Relaxed structures: P4/mmm CoPt(100) on F-43m TmNiSb(110)

3 cells of CoPt(100) on 1 of TmNiSb(110), with [011] along [1-10]; the film is strained by −3.0% and −4.8% in the plane and +4.3% along its normal. The learned potential PET-MAD placed the film on the substrate, for up to three pairs of terminations. DFT then relaxed up to 6 Å on each side of the interface, with the rest of the substrate held and the rest of the film rigid, and the same atoms of each slab alone.

The interface (15 Co, 10 Ni, 15 Pt, 10 Sb and 10 Tm atoms), relaxed in r2SCAN+rVV10:
60
Lattice="4.4076 0 0 0 6.2332 0 0 0 48" pbc="T T F"
Sb 2.203 0.06 6.607
Tm 2.201 3.171 6.661
Ni 4.404 1.489 6.86
Tm 0 0.003 8.939
Sb 4.405 3.13 8.914
Ni 2.203 4.648 8.933
Sb 2.204 0 11.182
Ni 0 1.558 11.182
Tm 2.204 3.117 11.182
Tm 0 0 13.386
Sb 0 3.117 13.386
Ni 2.204 4.675 13.386
Sb 2.204 0 15.59
Ni 0 1.558 15.59
Tm 2.204 3.117 15.59
Tm 0 0 17.794
Sb 0 3.117 17.794
Ni 2.204 4.675 17.794
Sb 2.204 0 19.997
Ni 0 1.558 19.997
Tm 2.204 3.117 19.997
Tm 0.002 0.002 22.25
Sb 4.403 3.115 22.211
Ni 2.204 4.68 22.217
Tm 2.187 3.107 24.407
Sb 2.208 -0.001 24.499
Ni 0 1.547 24.464
Sb 4.344 3.24 26.522
Ni 2.187 4.689 26.648
Tm 0.035 0.123 26.918
Pt 2.379 0.011 28.785
Pt 3.831 2.12 28.863
Pt 0.982 4.15 28.866
Co 0.166 0.018 30.217
Co 1.638 2.06 30.232
Co 3.13 4.216 30.244
Pt 2.376 0.019 31.618
Pt 3.835 2.097 31.611
Pt 0.909 4.17 31.601
Co 0.173 0.017 33.002
Co 1.636 2.094 33.003
Co 3.111 4.175 33.006
Pt 2.376 0.019 34.344
Pt 3.845 2.097 34.344
Pt 0.907 4.175 34.344
Co 0.172 0.019 35.737
Co 1.641 2.097 35.737
Co 3.11 4.175 35.737
Pt 2.376 0.019 37.13
Pt 3.845 2.097 37.13
Pt 0.907 4.175 37.13
Co 0.172 0.019 38.523
Co 1.641 2.097 38.523
Co 3.11 4.175 38.523
Pt 2.376 0.019 39.916
Pt 3.845 2.097 39.916
Pt 0.907 4.175 39.916
Co 0.172 0.019 41.31
Co 1.641 2.097 41.31
Co 3.11 4.175 41.31

The slab of F-43m TmNiSb(110) alone (10 Ni, 10 Sb and 10 Tm atoms), relaxed in r2SCAN+rVV10:
30
Lattice="4.4076 0 0 0 6.2332 0 0 0 33.6" pbc="T T F"
Sb 2.203 0.06 6.701
Tm 2.201 3.171 6.755
Ni 4.404 1.489 6.954
Tm 0 0.003 9.033
Sb 4.405 3.13 9.008
Ni 2.203 4.648 9.027
Sb 2.204 0 11.276
Ni 0 1.558 11.276
Tm 2.204 3.117 11.276
Tm 0 0 13.48
Sb 0 3.117 13.48
Ni 2.204 4.675 13.48
Sb 2.204 0 15.684
Ni 0 1.558 15.684
Tm 2.204 3.117 15.684
Tm 0 0 17.887
Sb 0 3.117 17.887
Ni 2.204 4.675 17.887
Sb 2.204 0 20.091
Ni 0 1.558 20.091
Tm 2.204 3.117 20.091
Sb 0 3.113 22.294
Ni 2.204 4.681 22.286
Tm 0 6.224 22.294
Sb 2.204 0.022 24.502
Ni 0 1.502 24.486
Tm 2.204 3.118 24.511
Ni 2.204 4.649 26.501
Tm 0 0.003 26.667
Sb 0.001 3.132 26.794

The strained slab of P4/mmm CoPt(100) alone (15 Co and 15 Pt atoms), relaxed in r2SCAN+rVV10:
30
Lattice="4.4076 0 0 0 6.2332 0 0 0 25.6" pbc="T T F"
Pt 2.375 0.016 6.656
Pt 3.844 2.094 6.656
Pt 0.906 4.172 6.656
Co 0.171 0.016 7.968
Co 1.64 2.094 7.968
Co 3.11 4.172 7.968
Pt 2.375 0.016 9.379
Pt 3.844 2.094 9.379
Pt 0.906 4.171 9.379
Co 0.171 0.016 10.771
Co 1.64 2.094 10.771
Co 3.109 4.171 10.771
Pt 2.375 0.016 12.103
Pt 3.844 2.094 12.103
Pt 0.905 4.172 12.103
Co 0.171 0.016 13.497
Co 1.64 2.094 13.497
Co 3.109 4.172 13.497
Pt 2.375 0.016 14.89
Pt 3.844 2.094 14.89
Pt 0.905 4.172 14.89
Co 0.171 0.016 16.283
Co 1.64 2.094 16.283
Co 3.109 4.172 16.283
Pt 2.375 0.016 17.676
Pt 3.844 2.094 17.676
Pt 0.905 4.172 17.676
Co 0.171 0.016 19.069
Co 1.64 2.094 19.069
Co 3.109 4.172 19.069

The interface (15 Co, 10 Ni, 15 Pt, 10 Sb and 10 Tm atoms), relaxed in r2SCAN+rVV10:
60
Lattice="4.4076 0 0 0 6.2332 0 0 0 48" pbc="T T F"
Sb 2.203 0.06 6.695
Tm 2.201 3.171 6.749
Ni 4.404 1.489 6.948
Tm 0 0.003 9.026
Sb 4.405 3.13 9.001
Ni 2.203 4.648 9.021
Sb 2.204 0 11.27
Ni 0 1.558 11.27
Tm 2.204 3.117 11.27
Tm 0 0 13.474
Sb 0 3.117 13.474
Ni 2.204 4.675 13.474
Sb 2.204 0 15.677
Ni 0 1.558 15.677
Tm 2.204 3.117 15.677
Tm 0 0 17.881
Sb 0 3.117 17.881
Ni 2.204 4.675 17.881
Sb 2.204 0 20.085
Ni 0 1.558 20.085
Tm 2.204 3.117 20.085
Sb 4.404 3.113 22.29
Ni 2.202 4.681 22.301
Tm 0 6.23 22.326
Ni 0 1.547 24.505
Tm 2.189 3.125 24.485
Sb 2.203 0.013 24.58
Sb 4.348 3.205 26.581
Ni 2.185 4.682 26.812
Tm 4.394 0.112 26.93
Co 2.26 0.072 28.807
Co 3.671 2.145 28.813
Co 0.875 4.224 28.801
Pt 0.055 0.059 30.06
Pt 1.506 2.143 30.137
Pt 3.005 4.217 30.164
Co 2.249 0.064 31.512
Co 3.718 2.132 31.524
Co 0.783 4.227 31.526
Pt 0.047 0.063 32.88
Pt 1.513 2.142 32.887
Pt 2.986 4.22 32.891
Co 2.25 0.064 34.233
Co 3.719 2.142 34.233
Co 0.781 4.22 34.233
Pt 0.046 0.064 35.626
Pt 1.515 2.142 35.626
Pt 2.985 4.22 35.626
Co 2.25 0.064 37.02
Co 3.719 2.142 37.02
Co 0.781 4.22 37.02
Pt 0.046 0.064 38.413
Pt 1.515 2.142 38.413
Pt 2.985 4.22 38.413
Co 2.25 0.064 39.806
Co 3.719 2.142 39.806
Co 0.781 4.22 39.806
Pt 0.046 0.064 41.199
Pt 1.515 2.142 41.199
Pt 2.985 4.22 41.199

The strained slab of P4/mmm CoPt(100) alone (15 Co and 15 Pt atoms), relaxed in r2SCAN+rVV10:
30
Lattice="4.4076 0 0 0 6.2332 0 0 0 25.6" pbc="T T F"
Co 2.249 0.071 6.779
Co 3.718 2.149 6.779
Co 0.78 4.226 6.779
Pt 0.037 0.061 7.963
Pt 1.507 2.139 7.963
Pt 2.976 4.216 7.963
Co 2.246 0.066 9.413
Co 3.715 2.144 9.413
Co 0.777 4.222 9.413
Pt 0.043 0.068 10.761
Pt 1.512 2.146 10.761
Pt 2.982 4.224 10.761
Co 2.245 0.066 12.103
Co 3.715 2.144 12.103
Co 0.776 4.221 12.103
Pt 0.042 0.066 13.497
Pt 1.511 2.144 13.497
Pt 2.98 4.221 13.497
Co 2.245 0.066 14.89
Co 3.715 2.144 14.89
Co 0.776 4.221 14.89
Pt 0.042 0.066 16.283
Pt 1.511 2.144 16.283
Pt 2.98 4.221 16.283
Co 2.245 0.066 17.676
Co 3.715 2.144 17.676
Co 0.776 4.221 17.676
Pt 0.042 0.066 19.069
Pt 1.511 2.144 19.069
Pt 2.98 4.221 19.069
